Na2VCS (P-6m2)

This crystal was modelled from Tl2VCS (P-6m2; itself a randomly generated crystal) by replacing Tl by Na.

PBEsol: plane-wave DFT, gave the structure
PET-OMat-S: machine-learned potential, relaxed for itself
r2SCAN: meta-GGA DFT, at the PBEsol geometry

Computing times, on virtual CPUs of a shared Intel Xeon (Granite Rapids) server
Method | k-points | One run
PBEsol | 14×14×5 | 2.6 min on 1 CPU
r2SCAN | 14×14×5 | 3.2 min on 1 CPU
PET-OMat-S | n/a | under 1 s on 1 CPU
One run is the wall time to compute the 5-atom cell from scratch, at fixed geometry with those k-points, plus any analysis of its bands, orbitals and charges, which differs between methods.

A machine-learned potential finds that this structure, once disturbed, distorts and gains at least 98 meV per atom. The density of states is a broadened average over interpolated bands, and can be 20% or more from the value at the Fermi level itself. The formation energy's elemental references include diamond-cubic C and the S8 molecule. Bulk Na2VCS was computed with parallel spins. At its relaxed geometry under PBEsol, the lower of two antiparallel starts ends within 15 meV per magnetic atom, so the true order is left open.

Hexagonal, P-6m2 (No. 187), with a = 3.359 Å, c = 9.783 Å
C 1b (0, 0, 1/2)
S 1a (0, 0, 0)
V 1f (2/3, 1/3, 1/2)
Na 2i (2/3, 1/3, 0.186)

At 0 K, PET-OMat-S finds it unstable, with imaginary vibration at the zone centre (down to 177i cm⁻¹). In PBEsol it is unstable against its elements.

Property | Method and value
Formation energy (eV/atom) | PBEsol gives 0.142, PET-OMat-S gives 0.115
Spin moment per atom (μB) | PBEsol gives 0.25, r2SCAN gives 0.31
Volume per atom (Å³) | PBEsol gives 19.12, PET-OMat-S gives 20.07
Density of states at E_F (states/eV per atom) | PBEsol gives 0.60, r2SCAN gives 0.55

It has no band gap in PBEsol, and the states at the Fermi level are mainly V d and S p.